Relaxed structures: Fm-3m SrO(100) on P63/mmc Li3As(0001)

6 cells of SrO(100) on 5 of Li3As(0001), with [01-1] along [1-100]; the film is strained by +3.4% and −0.5% in the plane and −0.5% along its normal. The learned potential PET-MAD placed the film on the substrate, for up to three pairs of terminations. DFT then relaxed up to 6 Å on each side of the interface, with the rest of the substrate held and the rest of the film rigid, and the same atoms of each slab alone.

The interface (30 As, 90 Li, 42 O and 42 Sr atoms), relaxed in r2SCAN+rVV10:
204
Lattice="0 7.5257 0 -10.8624 -3.7628 0 0 0 53.76" pbc="T T F"
Li -8.688 -2.509 7.449
Li -10.861 1.254 7.449
Li -6.516 1.254 7.449
Li -2.171 1.254 7.449
Li -4.343 5.017 7.449
As -6.517 -1.255 8.595
As -8.69 2.508 8.595
As -4.345 2.508 8.595
As 0 2.508 8.595
As -2.172 6.271 8.595
Li -8.691 -0.001 8.712
Li -4.346 -0.001 8.712
Li -6.518 3.762 8.712
Li -2.173 3.762 8.712
Li -0.001 7.525 8.712
Li -8.693 -2.511 9.939
Li -6.521 1.252 9.939
Li -2.176 1.252 9.939
Li -4.348 5.015 9.939
Li -0.003 5.015 9.939
Li -6.521 -1.254 11.201
Li -8.694 2.509 11.201
Li -4.349 2.509 11.201
Li -0.004 2.509 11.201
Li -2.176 6.271 11.201
As -8.69 -2.509 12.48
Li -8.69 0 12.48
Li -4.345 0 12.48
Li 0 0 12.48
As -6.517 1.254 12.48
As -2.173 1.254 12.48
Li -6.517 3.763 12.48
Li -2.173 3.763 12.48
As -4.345 5.017 12.48
As 0 5.017 12.48
Li -6.517 -1.254 13.764
Li -8.69 2.509 13.764
Li -4.345 2.509 13.764
Li 0 2.509 13.764
Li -2.173 6.271 13.764
Li -8.69 -2.509 15.069
Li -6.517 1.254 15.069
Li -2.173 1.254 15.069
Li -4.345 5.017 15.069
Li 0 5.017 15.069
As -6.517 -1.254 16.354
Li -8.69 0 16.354
Li -4.345 0 16.354
Li 0 0 16.354
As -8.69 2.509 16.354
As -4.345 2.509 16.354
As 0 2.509 16.354
Li -6.517 3.763 16.354
Li -2.173 3.763 16.354
As -2.173 6.271 16.354
Li -8.69 -2.509 17.638
Li -6.517 1.254 17.638
Li -2.173 1.254 17.638
Li -4.345 5.017 17.638
Li 0 5.017 17.638
Li -6.517 -1.254 18.943
Li -8.69 2.509 18.943
Li -4.345 2.509 18.943
Li 0 2.509 18.943
Li -2.173 6.271 18.943
As -8.69 -2.509 20.228
Li -8.69 0 20.228
Li -4.345 0 20.228
Li 0 0 20.228
As -6.517 1.254 20.228
As -2.173 1.254 20.228
Li -6.517 3.763 20.228
Li -2.173 3.763 20.228
As -4.345 5.017 20.228
As 0 5.017 20.228
Li -6.517 -1.254 21.512
Li -8.69 2.509 21.512
Li -4.345 2.509 21.512
Li 0 2.509 21.512
Li -2.173 6.271 21.512
Li -8.69 -2.509 22.817
Li -6.517 1.254 22.817
Li -2.173 1.254 22.817
Li -4.345 5.017 22.817
Li 0 5.017 22.817
As -6.517 -1.254 24.102
Li -8.69 0 24.102
Li -4.345 0 24.102
Li 0 0 24.102
As -8.69 2.509 24.102
As -4.345 2.509 24.102
As 0 2.509 24.102
Li -6.517 3.763 24.102
Li -2.173 3.763 24.102
As -2.173 6.271 24.102
Li -10.79 1.303 25.345
Li -2.245 1.298 25.338
Li -4.343 5.014 25.35
Li -8.703 -2.507 25.35
Li -6.513 1.181 25.372
Li -6.519 -1.564 26.727
Li -10.856 -1.209 26.713
Li -2.19 6.326 26.694
Li -4.611 2.636 26.873
Li -8.4 2.656 26.856
Li -0.034 0.066 27.247
Li -2.152 3.828 27.186
Li -8.634 0.065 27.439
Li -4.4 0.055 27.457
As -2.16 1.29 27.849
As -8.702 -2.475 27.947
As -6.519 1.191 27.903
As -4.326 5.05 27.948
As -0.036 5.052 27.863
Li -6.48 3.435 29.008
Li -6.484 -0.952 29.183
Li -2.679 -0.865 29.21
Li -10.263 -0.832 29.228
Li -9.886 3.099 29.281
Li -3.027 3.149 29.282
Sr -8.217 1.176 30.917
Sr -4.71 1.181 30.892
Sr -1.093 1.167 31.026
O -6.471 3.155 31.021
Sr -0.982 4.936 31.047
Sr -8.303 -2.561 31.107
O -10.135 -0.719 31.08
O -6.472 -0.747 31.075
O -2.803 -0.724 31.073
O -10.056 3.067 31.098
O -2.878 3.076 31.096
Sr -4.645 4.968 31.108
O -8.261 1.183 33.516
O -4.673 1.184 33.511
O -8.285 -2.574 33.599
Sr -10.09 -0.692 33.575
Sr -6.467 -0.68 33.576
Sr -2.849 -0.688 33.571
O -1.048 1.182 33.558
Sr -10.081 3.056 33.576
Sr -6.467 3.058 33.551
Sr -2.856 3.054 33.573
O -1.026 4.946 33.567
O -4.654 4.952 33.6
Sr -8.278 -2.578 36.121
O -10.089 -0.696 36.121
O -6.468 -0.696 36.121
O -2.847 -0.696 36.121
Sr -8.278 1.185 36.121
Sr -4.658 1.185 36.121
Sr -1.037 1.185 36.121
O -10.089 3.067 36.121
O -6.468 3.067 36.121
O -2.847 3.067 36.121
Sr -4.658 4.948 36.121
Sr -1.037 4.948 36.121
O -8.278 -2.578 38.681
Sr -10.089 -0.696 38.681
Sr -6.468 -0.696 38.681
Sr -2.847 -0.696 38.681
O -8.278 1.185 38.681
O -4.658 1.185 38.681
O -1.037 1.185 38.681
Sr -10.089 3.067 38.681
Sr -6.468 3.067 38.681
Sr -2.847 3.067 38.681
O -4.658 4.948 38.681
O -1.037 4.948 38.681
Sr -8.278 -2.578 41.242
O -10.089 -0.696 41.242
O -6.468 -0.696 41.242
O -2.847 -0.696 41.242
Sr -8.278 1.185 41.242
Sr -4.658 1.185 41.242
Sr -1.037 1.185 41.242
O -10.089 3.067 41.242
O -6.468 3.067 41.242
O -2.847 3.067 41.242
Sr -4.658 4.948 41.242
Sr -1.037 4.948 41.242
O -8.281 -2.578 43.806
Sr -10.087 -0.694 43.803
Sr -6.467 -0.694 43.803
Sr -2.846 -0.694 43.803
O -8.281 1.185 43.806
O -4.66 1.185 43.806
O -1.04 1.185 43.806
Sr -10.087 3.069 43.803
Sr -6.467 3.069 43.803
Sr -2.846 3.069 43.803
O -4.66 4.948 43.806
O -1.04 4.948 43.806
Sr -8.28 -2.578 46.329
O -10.091 -0.702 46.266
O -6.47 -0.702 46.266
O -2.849 -0.702 46.266
Sr -8.28 1.185 46.329
Sr -4.659 1.185 46.329
Sr -1.038 1.185 46.329
O -10.091 3.061 46.266
O -6.47 3.061 46.266
O -2.849 3.061 46.266
Sr -4.659 4.948 46.329
Sr -1.038 4.948 46.329

The strained slab of Fm-3m SrO(100) alone (42 O and 42 Sr atoms), relaxed in r2SCAN+rVV10:
84
Lattice="0 7.5257 0 -10.8624 -3.7628 0 0 0 28.8" pbc="T T F"
Sr -8.277 -2.576 6.764
O -10.088 -0.697 6.819
O -6.467 -0.697 6.819
O -2.846 -0.697 6.819
Sr -8.277 1.187 6.764
Sr -4.656 1.187 6.764
Sr -1.035 1.187 6.764
O -10.088 3.066 6.819
O -6.467 3.066 6.819
O -2.846 3.066 6.819
Sr -4.656 4.95 6.764
Sr -1.035 4.95 6.764
O -8.277 -2.576 9.262
Sr -10.087 -0.694 9.288
Sr -6.466 -0.694 9.288
Sr -2.845 -0.694 9.288
O -8.277 1.187 9.262
O -4.656 1.187 9.262
O -1.035 1.187 9.262
Sr -10.087 3.068 9.288
Sr -6.466 3.068 9.288
Sr -2.845 3.068 9.288
O -4.656 4.95 9.262
O -1.035 4.95 9.262
Sr -8.276 -2.576 11.84
O -10.086 -0.694 11.84
O -6.466 -0.694 11.84
O -2.845 -0.694 11.84
Sr -8.276 1.187 11.84
Sr -4.655 1.187 11.84
Sr -1.034 1.187 11.84
O -10.086 3.069 11.84
O -6.466 3.068 11.84
O -2.845 3.069 11.84
Sr -4.655 4.95 11.84
Sr -1.034 4.95 11.84
O -8.276 -2.576 14.4
Sr -10.086 -0.694 14.4
Sr -6.466 -0.694 14.4
Sr -2.845 -0.694 14.4
O -8.276 1.187 14.4
O -4.655 1.187 14.4
O -1.034 1.187 14.4
Sr -10.086 3.069 14.4
Sr -6.466 3.068 14.4
Sr -2.845 3.069 14.4
O -4.655 4.95 14.4
O -1.034 4.95 14.4
Sr -8.276 -2.576 16.961
O -10.086 -0.694 16.961
O -6.466 -0.694 16.961
O -2.845 -0.694 16.961
Sr -8.276 1.187 16.961
Sr -4.655 1.187 16.961
Sr -1.034 1.187 16.961
O -10.086 3.069 16.961
O -6.466 3.068 16.961
O -2.845 3.069 16.961
Sr -4.655 4.95 16.961
Sr -1.034 4.95 16.961
O -8.279 -2.576 19.525
Sr -10.085 -0.692 19.523
Sr -6.464 -0.692 19.523
Sr -2.843 -0.692 19.523
O -8.279 1.187 19.525
O -4.658 1.187 19.525
O -1.037 1.187 19.525
Sr -10.085 3.071 19.523
Sr -6.464 3.071 19.523
Sr -2.843 3.071 19.523
O -4.658 4.95 19.525
O -1.037 4.95 19.525
Sr -8.277 -2.576 22.048
O -10.089 -0.7 21.985
O -6.468 -0.7 21.985
O -2.847 -0.7 21.985
Sr -8.277 1.187 22.048
Sr -4.656 1.187 22.048
Sr -1.036 1.187 22.048
O -10.089 3.062 21.985
O -6.468 3.063 21.985
O -2.847 3.062 21.985
Sr -4.656 4.95 22.048
Sr -1.036 4.95 22.048
